Relaxed structures: Si/Ge0.875Sn0.125 on Si0.25Ge0.75(001)

Each layer is strained to the substrate's lattice, and an alloy is one quasirandom cell.

A superlattice of the two layers (Ge43Si48Sn5), relaxed in r2SCAN:
96
Lattice="7.9139 0 0 0 7.9139 0 0 0 33.6026" pbc="T T T"
Si 7.903 0.004 0.645
Si 7.907 3.956 0.637
Si 3.963 4.053 0.705
Si 3.966 7.821 0.713
Si 1.964 3.974 1.987
Si 5.949 3.978 2
Si 1.964 7.899 1.99
Si 5.949 7.895 2.008
Si 1.982 1.98 3.306
Si 5.933 1.981 3.312
Si 1.954 5.935 3.338
Si 5.96 5.935 3.351
Si 0.002 1.979 4.642
Si 3.956 1.979 4.645
Si 3.955 5.935 4.647
Si 0.003 5.935 4.688
Si 0.002 0.009 5.991
Si 3.957 0.001 5.978
Si 0.002 3.948 5.992
Si 3.956 3.956 5.979
Si 1.982 0.003 7.314
Si 5.934 0.003 7.313
Si 1.982 3.953 7.314
Si 5.934 3.953 7.313
Si 1.982 1.979 8.644
Si 5.934 1.978 8.645
Si 1.98 5.934 8.64
Si 5.937 5.935 8.641
Si 0.003 1.978 9.972
Si 3.957 1.978 9.971
Si 0.003 5.934 9.972
Si 3.957 5.934 9.972
Si 0.004 0 11.301
Si 3.956 0.002 11.297
Si 0.003 3.955 11.305
Si 3.957 3.953 11.301
Si 1.983 0.001 12.633
Si 5.934 0.003 12.62
Si 1.983 3.952 12.636
Si 5.934 3.952 12.629
Si 5.928 5.939 13.942
Si 1.98 1.975 13.974
Si 5.938 1.972 13.963
Si 1.989 5.935 13.959
Si 7.906 5.938 15.248
Si 3.965 1.972 15.296
Si 7.91 1.972 15.298
Si 3.968 5.938 15.291
Ge 7.897 3.983 16.633
Ge 3.976 3.956 16.663
Ge 3.966 7.91 16.683
Ge 7.911 7.883 16.653
Ge 1.965 3.984 18.042
Ge 5.952 3.969 18.118
Ge 1.967 7.884 18.096
Ge 5.954 7.893 18.122
Ge 1.896 2.005 19.424
Ge 6.024 1.975 19.521
Ge 1.992 5.903 19.546
Ge 5.927 5.929 19.594
Ge 0.052 1.999 20.986
Sn 3.912 1.994 20.999
Ge 0.026 5.911 20.985
Ge 3.936 5.903 21.046
Ge 0.104 7.903 22.375
Ge 0.028 3.966 22.469
Ge 3.832 7.835 22.5
Ge 3.941 4.015 22.594
Sn 5.963 0.05 23.909
Ge 5.978 3.933 23.928
Ge 1.946 3.989 24.009
Ge 1.928 7.873 23.996
Ge 1.897 1.973 25.39
Ge 6.033 2.075 25.465
Ge 1.954 5.933 25.517
Sn 5.932 5.866 25.61
Ge 0.029 2.001 26.964
Sn 3.944 1.996 26.971
Ge 0.104 5.923 27.07
Ge 3.832 5.919 27.092
Ge 0.023 0.009 28.432
Ge 0.048 3.956 28.468
Ge 3.934 7.856 28.546
Ge 3.908 4.013 28.582
Ge 5.971 3.992 29.903
Ge 1.941 7.911 29.949
Ge 5.972 7.881 29.901
Ge 1.939 3.964 29.997
Ge 6.022 1.979 31.282
Ge 1.888 1.968 31.361
Ge 1.951 5.949 31.423
Ge 5.963 5.937 31.398
Sn 3.976 1.976 32.845
Ge 7.892 1.975 32.845
Ge 3.963 5.942 32.838
Ge 7.907 5.941 32.876
